Relaxed structures from a DFT study of interstitial C at the Si core of the basal 30° Shockley partial in SiC (P63mc)

They can include metastable forms and reference structures, such as a clean host or a free molecule. Learned potentials proposed many of the starting structures, and made any amorphous part.

The defect in the dipole's cell (C449Si448, charge -1, net moment 1 μB), relaxed in r2SCAN:
897
Lattice="19.1785 -20.1684 -0.681 18.2296 20.1684 0.7312 0 0 12.3107" pbc="T T T"
Si 11.868 0.264 0.042
C 19.042 -2.833 0.146
C 24.342 -2.776 0.11
Si 20.807 -2.196 0.113
C 15.391 -0.331 0.078
C 17.272 -17.959 0.202
Si 20.836 -17.333 0.203
C 20.894 -5.35 0.231
Si 19.103 -4.728 0.219
Si 15.488 -2.22 0.185
C 15.553 -15.438 0.29
C 20.888 -15.443 0.255
Si 19.113 -14.811 0.265
C 19.142 -12.914 0.293
C 24.502 -12.926 0.317
Si 15.584 -12.292 0.325
Si 20.926 -12.289 0.293
C 15.593 -10.407 0.323
C 20.933 -10.398 0.302
Si 17.369 -9.774 0.3
Si 22.715 -9.759 0.324
C 17.361 -7.881 0.279
C 22.705 -7.858 0.315
Si 15.582 -7.264 0.294
Si 20.919 -7.242 0.278
C 15.56 -5.378 0.265
Si 13.781 -4.758 0.307
Si 24.477 -4.668 0.265
C 13.739 -2.865 0.271
Si 10.25 -2.32 0.336
C 13.806 -12.907 0.363
C 10.258 -10.395 0.423
C 26.289 -10.402 0.39
Si 12.037 -9.779 0.373
C 12.034 -7.896 0.353
Si 10.254 -7.289 0.414
Si 26.292 -7.183 0.406
C 10.25 -5.416 0.419
C 26.294 -5.248 0.388
Si 28.072 -9.762 0.46
C 28.069 -7.852 0.496
Si 8.481 -4.787 0.495
C 8.488 -2.908 0.536
C 31.696 -5.366 0.624
Si 29.922 -4.695 0.589
Si 8.668 0.247 0.593
C 3.226 -2.846 0.675
C 30.047 -2.828 0.727
Si 5.001 -2.223 0.656
Si 31.796 -2.207 0.74
C 5.077 -0.328 0.753
Si 3.328 0.312 0.785
C 27.439 -2.151 0.869
C 31.893 -0.303 0.865
Si 30.141 0.329 0.93
Si 35.425 0.317 0.854
C 3.427 2.202 0.88
Si 7.051 2.787 0.942
C 8.848 2.114 0.991
C 30.204 2.235 1.035
Si 33.738 2.84 0.971
C 7.09 4.685 1
Si 5.303 5.339 0.969
Si 7.113 7.864 1.045
Si 28.476 2.953 1.135
Si 10.697 5.297 1.125
Si 32.016 5.368 1.07
C 10.691 7.21 1.128
C 28.489 4.817 1.157
Si 26.71 5.413 1.227
C 26.709 7.293 1.223
Si 12.474 7.852 1.209
Si 28.488 7.898 1.167
C 12.469 9.749 1.222
Si 24.928 10.396 1.224
C 24.931 12.278 1.221
C 24.994 2.257 1.292
Si 23.223 2.864 1.349
C 12.496 4.682 1.258
C 23.18 4.754 1.307
Si 16.076 5.348 1.324
Si 21.404 5.372 1.331
C 16.053 7.244 1.284
C 21.384 7.264 1.303
Si 17.828 7.875 1.303
Si 23.155 7.894 1.277
C 17.821 9.763 1.295
C 23.151 9.775 1.263
Si 14.253 10.387 1.269
Si 19.599 10.398 1.293
C 14.264 12.283 1.294
C 19.609 12.29 1.303
Si 12.483 12.918 1.266
Si 17.833 12.913 1.316
Si 23.162 12.906 1.27
C 23.178 14.79 1.304
Si 21.415 15.429 1.344
Si 25.071 0.353 1.379
C 14.338 2.188 1.416
C 19.702 2.217 1.411
Si 12.523 2.785 1.351
Si 17.915 2.836 1.415
C 17.863 4.725 1.351
C 17.863 14.802 1.351
Si 16.09 15.436 1.357
C 16.148 17.331 1.422
Si 17.931 17.961 1.432
C 23.334 -0.289 1.491
Si 19.802 0.321 1.514
C 18.01 19.858 1.508
C 18.053 -0.322 1.56
Si 14.449 0.297 1.592
C 19.934 -17.96 1.729
Si 18.167 -17.332 1.749
C 16.389 -2.848 1.724
C 21.724 -2.818 1.676
Si 18.145 -2.21 1.673
Si 23.5 -2.17 1.655
C 12.66 -0.353 1.689
C 18.216 -15.441 1.799
Si 16.446 -14.809 1.828
Si 21.793 -14.815 1.802
C 21.82 -12.916 1.831
Si 18.252 -12.292 1.836
C 18.26 -10.403 1.838
Si 20.039 -9.768 1.836
C 14.694 -7.884 1.842
C 20.029 -7.872 1.819
Si 18.247 -7.254 1.811
C 18.223 -5.366 1.771
C 23.583 -5.326 1.806
Si 16.44 -4.741 1.785
Si 21.783 -4.713 1.763
Si 12.826 -2.236 1.803
C 16.472 -12.915 1.855
Si 12.924 -12.281 1.911
Si 23.607 -12.292 1.853
C 12.928 -10.402 1.904
C 23.611 -10.395 1.87
Si 14.702 -9.775 1.864
Si 25.396 -9.755 1.917
C 25.39 -7.843 1.927
Si 12.914 -7.27 1.879
Si 23.601 -7.223 1.856
C 12.894 -5.383 1.862
Si 11.114 -4.761 1.941
C 11.066 -2.834 1.949
Si 9.366 -9.779 1.971
C 9.364 -7.902 1.959
Si 7.591 -7.279 2.02
C 7.6 -5.403 2.045
Si 27.258 -4.718 1.983
Si 28.991 -7.246 2.056
C 29.027 -5.369 2.091
Si 5.841 -4.752 2.108
C 27.494 -2.859 2.135
Si 7.666 -2.26 2.119
Si 32.601 -4.726 2.188
C 5.879 -2.858 2.168
Si 2.353 -2.21 2.226
C 7.828 -0.368 2.197
C 32.682 -2.831 2.282
Si 29.224 -2.2 2.305
Si 34.458 -2.206 2.298
C 2.425 -0.315 2.302
Si 0.671 0.317 2.328
Si 6.027 0.287 2.281
Si 27.639 0.498 2.319
C 34.535 -0.308 2.386
Si 32.771 0.323 2.423
C 6.127 2.174 2.449
Si 4.345 2.819 2.436
C 29.296 -0.309 2.492
C 32.85 2.216 2.508
C 4.395 4.713 2.492
Si 9.78 2.727 2.62
Si 31.093 2.854 2.571
C 9.791 4.645 2.628
C 31.127 4.746 2.616
Si 8.001 5.31 2.563
C 8.008 7.221 2.589
C 27.621 2.337 2.696
Si 29.369 5.409 2.687
C 29.377 7.29 2.698
Si 9.794 7.85 2.658
C 9.791 9.752 2.688
Si 25.859 2.905 2.802
C 25.83 4.784 2.783
Si 13.394 5.328 2.799
Si 24.057 5.391 2.83
C 13.376 7.228 2.764
C 18.721 7.253 2.848
C 24.044 7.279 2.812
Si 15.155 7.863 2.813
Si 20.494 7.882 2.841
Si 25.819 7.898 2.769
C 15.148 9.754 2.813
C 20.488 9.768 2.829
C 25.817 9.774 2.754
Si 11.579 10.384 2.756
Si 16.929 10.391 2.833
Si 22.264 10.4 2.807
C 11.59 12.28 2.79
C 22.272 12.288 2.812
Si 15.162 12.911 2.843
Si 20.5 12.913 2.843
C 26.051 -0.288 2.938
C 11.606 2.134 2.893
C 22.352 2.23 2.907
Si 15.237 2.823 2.943
Si 20.575 2.847 2.935
C 15.189 4.712 2.864
C 20.525 4.735 2.882
Si 18.745 5.359 2.882
C 16.941 12.286 2.85
C 15.197 14.8 2.883
C 20.524 14.799 2.877
Si 18.756 15.434 2.9
Si 22.444 0.335 3.015
C 17.033 2.205 2.963
C 18.805 17.328 2.961
C 15.399 -0.336 3.122
C 20.694 -0.31 3.07
Si 17.145 0.31 3.074
C 19.045 -2.834 3.225
C 24.474 -2.799 3.224
Si 15.487 -2.224 3.249
Si 20.811 -2.199 3.193
C 17.274 -17.958 3.281
Si 20.837 -17.335 3.279
C 20.889 -15.444 3.332
Si 19.113 -14.811 3.342
C 15.561 -5.379 3.339
C 20.894 -5.354 3.308
Si 19.103 -4.73 3.297
Si 24.493 -4.698 3.344
C 13.739 -2.869 3.327
Si 26.285 -2.147 3.326
Si 11.789 0.253 3.291
C 15.554 -15.437 3.368
C 13.807 -12.907 3.44
C 19.141 -12.915 3.37
C 24.5 -12.925 3.395
Si 15.585 -12.292 3.401
Si 20.926 -12.291 3.37
C 15.593 -10.407 3.398
C 20.932 -10.399 3.379
Si 12.037 -9.779 3.449
Si 17.369 -9.775 3.377
Si 22.715 -9.762 3.401
C 12.034 -7.896 3.43
C 17.361 -7.882 3.355
C 22.705 -7.862 3.39
Si 15.582 -7.264 3.371
Si 20.918 -7.244 3.355
Si 13.782 -4.761 3.379
C 10.258 -10.393 3.501
C 26.289 -10.406 3.467
Si 28.075 -9.773 3.54
Si 10.254 -7.29 3.482
Si 26.289 -7.229 3.489
C 10.249 -5.419 3.489
C 26.29 -5.336 3.469
C 28.075 -7.869 3.573
Si 8.478 -4.793 3.584
C 8.475 -2.919 3.647
Si 10.228 -2.318 3.596
C 31.704 -5.366 3.706
Si 29.935 -4.712 3.674
C 3.226 -2.846 3.747
Si 5.003 -2.223 3.725
C 30.061 -2.826 3.832
Si 31.819 -2.196 3.847
C 5.086 -0.328 3.797
Si 3.332 0.311 3.842
Si 8.593 0.262 3.842
Si 35.43 0.318 3.935
C 31.883 -0.296 3.964
Si 30.117 0.348 4.028
C 3.43 2.201 3.955
Si 7.037 2.803 4.027
Si 33.74 2.841 4.05
Si 5.3 5.343 4.047
C 8.812 2.137 4.087
C 30.212 2.238 4.119
C 7.082 4.694 4.079
Si 32.018 5.369 4.148
Si 7.112 7.861 4.122
C 10.217 -0.509 4.158
Si 28.474 2.912 4.217
C 28.487 4.794 4.236
Si 10.699 5.297 4.199
C 10.691 7.21 4.205
Si 28.488 7.901 4.244
C 12.502 4.686 4.33
Si 26.714 5.408 4.304
C 26.711 7.291 4.3
Si 12.475 7.849 4.289
C 12.47 9.745 4.305
C 23.152 9.774 4.339
Si 14.254 10.385 4.348
Si 24.928 10.397 4.3
C 24.932 12.279 4.298
Si 12.487 12.914 4.344
Si 23.162 12.907 4.346
C 24.999 2.25 4.361
Si 12.536 2.795 4.422
Si 23.226 2.86 4.422
C 17.862 4.724 4.429
C 23.182 4.75 4.384
Si 16.074 5.347 4.402
Si 21.405 5.37 4.408
C 16.052 7.242 4.363
C 21.385 7.263 4.381
Si 17.828 7.874 4.381
Si 23.155 7.894 4.354
C 17.821 9.762 4.373
Si 19.599 10.397 4.371
C 14.267 12.282 4.374
C 19.61 12.289 4.382
Si 17.834 12.912 4.395
C 17.865 14.801 4.431
C 23.179 14.79 4.377
Si 16.094 15.435 4.438
Si 21.415 15.43 4.419
Si 25.118 0.352 4.452
C 14.354 2.189 4.487
C 19.697 2.215 4.488
Si 17.912 2.834 4.493
C 16.157 17.33 4.51
Si 17.936 17.961 4.515
C 18.033 -0.321 4.638
C 23.36 -0.295 4.55
Si 19.79 0.319 4.59
C 18.013 19.858 4.589
C 21.734 -2.822 4.745
Si 18.136 -2.21 4.748
Si 23.514 -2.181 4.725
C 12.844 -0.369 4.745
Si 14.533 0.296 4.653
C 19.937 -17.961 4.808
Si 18.168 -17.333 4.828
C 18.218 -5.366 4.847
Si 21.786 -4.719 4.837
C 16.376 -2.844 4.8
C 18.217 -15.442 4.877
Si 16.446 -14.81 4.907
Si 21.789 -14.813 4.881
C 16.471 -12.915 4.933
C 21.817 -12.916 4.909
Si 18.251 -12.293 4.913
Si 23.605 -12.295 4.932
C 18.259 -10.404 4.916
C 23.608 -10.4 4.948
Si 14.707 -9.781 4.942
Si 20.038 -9.77 4.914
C 14.705 -7.897 4.92
C 20.027 -7.874 4.895
Si 18.245 -7.255 4.887
Si 23.599 -7.233 4.934
C 12.927 -5.422 4.939
C 23.583 -5.34 4.881
Si 16.434 -4.74 4.862
C 27.219 -2.749 4.935
Si 12.871 -2.263 4.876
Si 12.924 -12.28 4.988
C 12.929 -10.4 4.981
Si 9.367 -9.775 5.049
Si 25.394 -9.766 4.999
C 9.367 -7.894 5.037
C 25.385 -7.862 5.009
Si 12.931 -7.29 4.957
Si 11.154 -4.84 5.015
Si 27.2 -4.669 5.007
C 11.166 -3.011 5.018
Si 7.59 -7.281 5.099
Si 28.971 -7.229 5.132
C 7.593 -5.408 5.125
C 28.987 -5.329 5.162
Si 5.832 -4.758 5.186
C 5.847 -2.871 5.248
Si 7.604 -2.253 5.201
Si 32.602 -4.726 5.271
Si 2.361 -2.21 5.306
Si 29.056 -2.161 5.288
C 7.616 -0.359 5.298
C 32.686 -2.834 5.369
Si 34.461 -2.205 5.383
C 2.444 -0.314 5.38
Si 0.68 0.316 5.407
Si 5.93 0.303 5.373
C 29.178 -0.269 5.539
C 34.541 -0.308 5.464
Si 32.783 0.327 5.499
C 6.102 2.188 5.529
Si 4.334 2.831 5.516
C 32.853 2.219 5.588
Si 31.097 2.858 5.65
C 4.389 4.72 5.57
Si 8.003 5.31 5.64
Si 9.799 2.74 5.688
C 9.797 4.652 5.705
C 31.128 4.748 5.693
C 8.009 7.22 5.667
Si 9.794 7.848 5.737
C 27.592 2.367 5.769
Si 29.372 5.412 5.757
C 13.375 7.225 5.844
C 29.378 7.292 5.771
Si 25.819 7.901 5.844
C 9.79 9.75 5.768
C 25.818 9.777 5.831
Si 11.573 10.39 5.834
C 10.244 -0.518 5.898
Si 25.837 2.922 5.873
C 15.187 4.711 5.945
C 25.822 4.795 5.86
Si 13.392 5.324 5.881
Si 24.052 5.398 5.907
C 18.721 7.254 5.925
C 24.043 7.283 5.89
Si 15.154 7.863 5.892
Si 20.494 7.883 5.919
C 15.147 9.754 5.892
C 20.488 9.769 5.906
Si 16.929 10.392 5.911
Si 22.265 10.401 5.884
C 11.577 12.294 5.867
C 16.94 12.287 5.929
C 22.273 12.29 5.889
Si 15.161 12.912 5.923
Si 20.5 12.914 5.921
C 25.948 -0.287 6.007
C 11.637 2.152 5.953
C 17.029 2.205 6.044
C 22.353 2.229 5.979
Si 15.232 2.822 6.023
Si 20.574 2.846 6.009
C 20.526 4.735 5.958
Si 18.745 5.36 5.959
C 15.196 14.801 5.963
C 20.526 14.8 5.956
Si 18.758 15.435 5.98
C 18.81 17.329 6.043
C 20.695 -0.312 6.137
Si 22.448 0.333 6.075
Si 27.594 0.545 6.132
C 15.388 -0.332 6.232
Si 11.868 0.263 6.198
Si 17.138 0.31 6.17
C 19.041 -2.835 6.294
C 24.426 -2.802 6.31
Si 15.485 -2.221 6.338
Si 20.807 -2.201 6.259
Si 26.215 -2.143 6.341
C 17.273 -17.959 6.36
Si 20.836 -17.334 6.36
C 15.553 -15.437 6.447
C 20.888 -15.443 6.41
Si 19.113 -14.811 6.421
C 19.141 -12.915 6.448
Si 20.925 -12.291 6.449
C 17.361 -7.882 6.434
Si 15.582 -7.264 6.449
Si 20.917 -7.246 6.432
C 15.56 -5.378 6.419
C 20.891 -5.356 6.382
Si 19.102 -4.731 6.371
Si 24.473 -4.699 6.422
C 13.737 -2.865 6.425
C 13.806 -12.907 6.518
C 24.502 -12.928 6.473
Si 15.584 -12.292 6.481
C 15.593 -10.407 6.479
C 20.931 -10.4 6.457
C 26.289 -10.409 6.547
Si 12.038 -9.778 6.528
Si 17.369 -9.775 6.455
Si 22.713 -9.764 6.479
C 12.034 -7.895 6.508
C 22.702 -7.865 6.468
C 26.276 -5.312 6.523
Si 13.78 -4.759 6.462
Si 10.25 -2.32 6.491
C 10.259 -10.393 6.578
Si 28.072 -9.768 6.617
C 28.068 -7.859 6.649
Si 10.254 -7.289 6.57
Si 26.283 -7.217 6.557
C 10.25 -5.416 6.574
Si 8.481 -4.787 6.651
Si 29.901 -4.695 6.74
C 8.488 -2.908 6.692
Si 8.668 0.247 6.749
C 31.681 -5.352 6.78
C 3.227 -2.846 6.832
C 29.951 -2.802 6.834
Si 5.002 -2.223 6.812
Si 31.764 -2.197 6.896
C 5.077 -0.328 6.909
Si 3.328 0.312 6.941
C 31.885 -0.299 7.02
Si 35.426 0.318 7.014
C 3.428 2.202 7.036
Si 30.141 0.334 7.092
C 8.848 2.114 7.146
Si 7.051 2.787 7.097
Si 33.739 2.84 7.131
Si 5.303 5.338 7.124
C 30.202 2.238 7.189
C 7.091 4.684 7.156
Si 32.017 5.369 7.227
Si 7.113 7.86 7.201
Si 28.478 2.964 7.292
C 28.49 4.824 7.311
Si 10.698 5.297 7.281
C 10.691 7.21 7.286
Si 28.489 7.9 7.321
C 24.988 2.26 7.437
C 12.496 4.682 7.414
Si 26.711 5.421 7.379
C 16.052 7.244 7.441
C 26.709 7.298 7.376
Si 12.473 7.853 7.367
Si 23.154 7.896 7.431
C 12.467 9.751 7.382
C 23.151 9.776 7.417
Si 14.251 10.389 7.425
Si 19.599 10.398 7.448
Si 24.928 10.397 7.379
C 24.932 12.278 7.377
Si 12.476 12.925 7.422
Si 23.162 12.906 7.425
Si 25.057 0.359 7.538
Si 12.523 2.785 7.507
Si 23.216 2.867 7.499
C 17.862 4.725 7.505
C 23.178 4.756 7.461
Si 16.075 5.349 7.479
Si 21.402 5.373 7.486
C 21.383 7.265 7.459
Si 17.828 7.875 7.458
C 17.821 9.763 7.451
C 14.258 12.288 7.451
C 19.609 12.291 7.459
Si 17.832 12.914 7.473
C 17.862 14.802 7.509
C 23.179 14.79 7.459
Si 16.09 15.437 7.518
Si 21.415 15.429 7.5
C 23.321 -0.293 7.637
C 14.338 2.188 7.571
C 19.697 2.216 7.562
Si 17.912 2.837 7.568
C 16.151 17.331 7.593
Si 17.933 17.962 7.596
C 18.047 -0.323 7.71
Si 14.449 0.297 7.747
Si 19.793 0.32 7.662
C 18.011 19.858 7.667
C 21.703 -2.823 7.818
Si 18.139 -2.212 7.822
Si 23.47 -2.181 7.797
C 12.66 -0.354 7.845
C 19.934 -17.96 7.886
Si 18.167 -17.331 7.906
C 18.221 -5.367 7.924
Si 16.438 -4.742 7.939
Si 21.774 -4.719 7.913
C 16.384 -2.849 7.876
C 27.194 -2.72 7.917
C 18.217 -15.441 7.955
Si 16.446 -14.809 7.985
Si 21.793 -14.816 7.958
C 16.471 -12.915 8.011
C 21.819 -12.917 7.986
Si 18.251 -12.292 7.991
Si 23.606 -12.294 8.009
C 18.26 -10.404 7.994
C 23.608 -10.399 8.026
Si 14.703 -9.775 8.02
Si 20.038 -9.769 7.992
C 14.695 -7.884 7.998
C 20.029 -7.874 7.974
Si 12.914 -7.27 8.035
Si 18.247 -7.255 7.965
Si 23.595 -7.232 8.011
C 12.894 -5.382 8.018
C 23.57 -5.34 7.958
Si 12.826 -2.236 7.958
Si 12.924 -12.28 8.067
C 12.928 -10.401 8.059
Si 9.366 -9.778 8.126
Si 25.393 -9.761 8.074
C 9.364 -7.901 8.114
C 25.383 -7.856 8.081
Si 11.114 -4.761 8.096
Si 27.184 -4.65 8.063
C 11.066 -2.834 8.104
Si 7.592 -7.279 8.176
Si 28.964 -7.214 8.21
C 7.601 -5.403 8.2
C 28.972 -5.313 8.237
Si 5.842 -4.752 8.263
Si 32.58 -4.718 8.349
C 5.88 -2.858 8.324
Si 7.667 -2.261 8.274
C 32.63 -2.825 8.437
Si 2.355 -2.21 8.383
Si 29.044 -2.166 8.386
C 7.828 -0.369 8.352
Si 6.027 0.287 8.437
Si 34.43 -2.204 8.456
C 2.425 -0.314 8.458
C 34.526 -0.308 8.542
Si 0.671 0.318 8.485
Si 27.62 0.546 8.491
C 29.26 -0.291 8.634
Si 32.76 0.32 8.586
C 6.127 2.174 8.605
Si 4.345 2.82 8.591
C 4.395 4.713 8.648
C 32.845 2.215 8.664
Si 31.088 2.853 8.732
Si 8.001 5.31 8.719
C 8.008 7.221 8.746
Si 9.78 2.727 8.776
C 9.791 4.645 8.784
C 31.125 4.747 8.771
Si 29.369 5.412 8.844
Si 9.793 7.852 8.815
C 9.788 9.755 8.846
C 27.608 2.369 8.85
Si 25.844 2.934 8.944
C 25.826 4.804 8.931
C 13.375 7.23 8.92
C 29.377 7.293 8.853
Si 25.819 7.901 8.923
C 25.817 9.776 8.909
Si 11.57 10.396 8.912
C 11.57 12.302 8.945
C 11.606 2.134 9.049
C 15.189 4.712 9.019
C 20.521 4.739 9.036
Si 13.394 5.329 8.955
Si 18.742 5.361 9.037
Si 24.052 5.401 8.984
C 18.72 7.255 9.003
C 24.042 7.285 8.967
Si 15.154 7.866 8.969
Si 20.493 7.885 8.996
C 15.146 9.758 8.969
C 20.488 9.77 8.984
Si 16.927 10.394 8.989
Si 22.264 10.401 8.962
C 16.936 12.29 9.006
C 22.272 12.289 8.967
Si 15.154 12.917 9
Si 20.5 12.913 8.998
C 15.183 14.807 9.039
C 20.524 14.8 9.033
C 26.009 -0.235 9.076
C 17.034 2.205 9.119
C 22.341 2.237 9.055
Si 15.237 2.823 9.098
Si 20.567 2.85 9.086
Si 18.756 15.434 9.057
C 18.808 17.328 9.12
C 20.674 -0.31 9.215
Si 17.144 0.309 9.229
Si 22.417 0.341 9.155
Si 20.787 -2.198 9.335
Si 26.178 -2.118 9.32
C 15.398 -0.336 9.277
C 17.272 -17.958 9.436
Si 20.837 -17.334 9.435
C 19.029 -2.836 9.374
C 24.39 -2.784 9.355
Si 15.487 -2.224 9.404
Si 11.79 0.253 9.446
C 15.553 -15.437 9.523
C 20.889 -15.443 9.488
Si 19.114 -14.811 9.498
C 19.142 -12.915 9.526
Si 20.926 -12.29 9.526
C 20.932 -10.399 9.535
Si 17.369 -9.774 9.532
C 17.361 -7.881 9.511
C 22.704 -7.862 9.549
Si 15.583 -7.264 9.527
Si 20.917 -7.244 9.511
C 15.561 -5.378 9.495
C 20.89 -5.355 9.463
Si 13.782 -4.761 9.534
Si 19.099 -4.73 9.451
Si 24.466 -4.686 9.49
C 13.739 -2.869 9.483
C 13.806 -12.907 9.596
C 24.5 -12.923 9.551
Si 15.585 -12.292 9.557
C 15.593 -10.407 9.553
C 26.288 -10.4 9.625
Si 12.037 -9.779 9.604
Si 22.714 -9.762 9.558
C 12.034 -7.896 9.585
Si 10.254 -7.29 9.638
Si 26.28 -7.207 9.627
C 10.249 -5.419 9.645
C 26.264 -5.31 9.584
C 10.258 -10.392 9.657
Si 28.072 -9.76 9.695
C 28.065 -7.85 9.727
Si 8.478 -4.793 9.74
Si 29.883 -4.664 9.829
C 8.476 -2.919 9.803
Si 10.229 -2.318 9.751
C 31.67 -5.348 9.86
C 3.228 -2.846 9.903
Si 5.004 -2.223 9.881
C 29.889 -2.792 9.963
Si 31.704 -2.197 9.991
C 5.086 -0.328 9.953
Si 3.332 0.311 9.998
Si 8.594 0.262 9.998
C 31.858 -0.298 10.115
Si 35.425 0.318 10.089
C 3.43 2.201 10.111
Si 30.092 0.332 10.19
C 8.813 2.138 10.243
Si 7.037 2.803 10.182
Si 33.738 2.84 10.205
C 7.082 4.695 10.235
Si 5.3 5.344 10.203
C 10.217 -0.509 10.313
C 30.2 2.235 10.27
Si 32.016 5.368 10.304
Si 7.112 7.864 10.279
Si 28.468 2.917 10.38
C 28.483 4.799 10.392
Si 10.699 5.298 10.355
C 10.691 7.212 10.361
Si 12.473 7.855 10.444
Si 28.488 7.901 10.4
C 24.973 2.312 10.492
C 12.502 4.687 10.485
C 23.171 4.768 10.537
Si 26.711 5.413 10.46
C 16.052 7.243 10.518
C 21.381 7.269 10.536
C 26.709 7.294 10.456
Si 17.827 7.875 10.536
Si 23.153 7.896 10.509
C 12.466 9.754 10.459
C 17.82 9.764 10.528
C 23.151 9.776 10.495
Si 14.249 10.392 10.503
Si 19.599 10.398 10.526
Si 24.929 10.397 10.456
C 14.254 12.291 10.529
C 19.608 12.291 10.536
C 24.932 12.28 10.453
Si 12.47 12.932 10.501
Si 17.832 12.914 10.549
Si 23.162 12.907 10.501
C 23.179 14.79 10.532
Si 25.052 0.441 10.55
C 14.355 2.189 10.643
C 19.698 2.217 10.644
Si 12.536 2.795 10.578
Si 17.911 2.835 10.649
Si 23.207 2.885 10.57
C 17.861 4.724 10.584
Si 16.074 5.347 10.558
Si 21.398 5.379 10.563
C 17.861 14.803 10.585
Si 16.087 15.437 10.591
Si 21.415 15.43 10.575
C 23.32 -0.274 10.684
Si 19.787 0.32 10.746
C 16.146 17.331 10.657
Si 17.929 17.962 10.667
C 18.009 19.858 10.743
C 27.065 -2.733 10.829
Si 23.44 -2.164 10.847
C 18.032 -0.321 10.795
Si 14.534 0.296 10.81
C 21.688 -2.818 10.888
Si 18.135 -2.21 10.905
C 12.845 -0.369 10.901
C 19.936 -17.961 10.962
Si 18.168 -17.333 10.982
C 18.217 -15.441 11.032
Si 21.79 -14.811 11.036
Si 18.245 -7.254 11.044
C 18.219 -5.365 11.005
C 23.58 -5.328 11.039
Si 16.434 -4.739 11.019
Si 21.778 -4.713 10.992
C 16.376 -2.844 10.957
Si 12.872 -2.263 11.032
Si 16.445 -14.809 11.062
C 16.471 -12.914 11.089
C 21.819 -12.913 11.064
Si 12.924 -12.28 11.144
Si 18.251 -12.292 11.069
Si 23.607 -12.29 11.088
C 12.929 -10.4 11.137
C 18.259 -10.403 11.071
C 23.612 -10.393 11.105
Si 14.707 -9.781 11.098
Si 20.038 -9.768 11.07
C 14.705 -7.897 11.075
C 20.028 -7.872 11.053
Si 12.931 -7.29 11.113
Si 23.599 -7.221 11.09
C 12.927 -5.421 11.095
Si 27.155 -4.612 11.12
Si 9.367 -9.775 11.205
Si 25.396 -9.75 11.155
C 9.367 -7.894 11.193
C 25.39 -7.835 11.165
Si 11.154 -4.84 11.171
C 11.167 -3.011 11.173
Si 7.591 -7.281 11.255
Si 28.959 -7.201 11.289
C 7.593 -5.408 11.281
C 28.958 -5.297 11.321
Si 5.832 -4.758 11.342
Si 32.59 -4.724 11.419
C 5.847 -2.871 11.403
Si 7.604 -2.253 11.356
C 32.657 -2.833 11.494
Si 2.36 -2.21 11.459
Si 34.441 -2.205 11.521
C 7.616 -0.359 11.453
C 2.443 -0.314 11.534
Si 5.931 0.303 11.528
C 34.533 -0.309 11.614
Si 0.678 0.316 11.561
Si 32.772 0.322 11.648
Si 28.829 -2.121 11.681
C 29.166 -0.244 11.7
C 6.102 2.188 11.685
C 32.849 2.216 11.74
Si 4.334 2.832 11.671
C 4.389 4.721 11.726
Si 9.799 2.74 11.843
Si 31.091 2.852 11.801
C 31.126 4.746 11.848
Si 8.003 5.312 11.796
C 8.009 7.223 11.823
C 27.585 2.366 11.925
C 9.796 4.652 11.86
Si 29.369 5.411 11.914
C 29.377 7.291 11.928
Si 9.793 7.852 11.892
C 9.788 9.756 11.922
Si 25.833 2.924 12.026
C 25.818 4.798 12.016
Si 13.392 5.325 12.035
C 13.375 7.226 11.997
C 24.041 7.285 12.045
Si 15.154 7.864 12.045
Si 25.819 7.901 12.001
C 15.147 9.755 12.045
C 25.818 9.777 11.987
Si 11.569 10.398 11.989
Si 22.265 10.401 12.04
C 11.567 12.305 12.024
C 22.273 12.29 12.044
C 10.245 -0.518 12.053
C 25.859 -0.154 12.059
C 11.637 2.153 12.108
C 22.355 2.237 12.137
C 15.188 4.711 12.1
C 20.524 4.738 12.114
Si 18.744 5.36 12.115
Si 24.05 5.401 12.063
C 18.721 7.254 12.08
Si 20.493 7.885 12.075
C 20.488 9.77 12.062
Si 16.928 10.393 12.066
C 16.938 12.288 12.083
Si 15.158 12.914 12.076
Si 20.5 12.914 12.075
C 15.19 14.803 12.114
C 20.525 14.801 12.11
Si 18.757 15.435 12.133
Si 26.009 -1.989 12.157
Si 22.447 0.341 12.232
C 17.031 2.205 12.201
Si 15.233 2.822 12.179
Si 20.575 2.848 12.167
C 18.808 17.329 12.193
C 20.696 -0.308 12.297
Si 17.141 0.31 12.329
Si 27.569 0.53 12.286
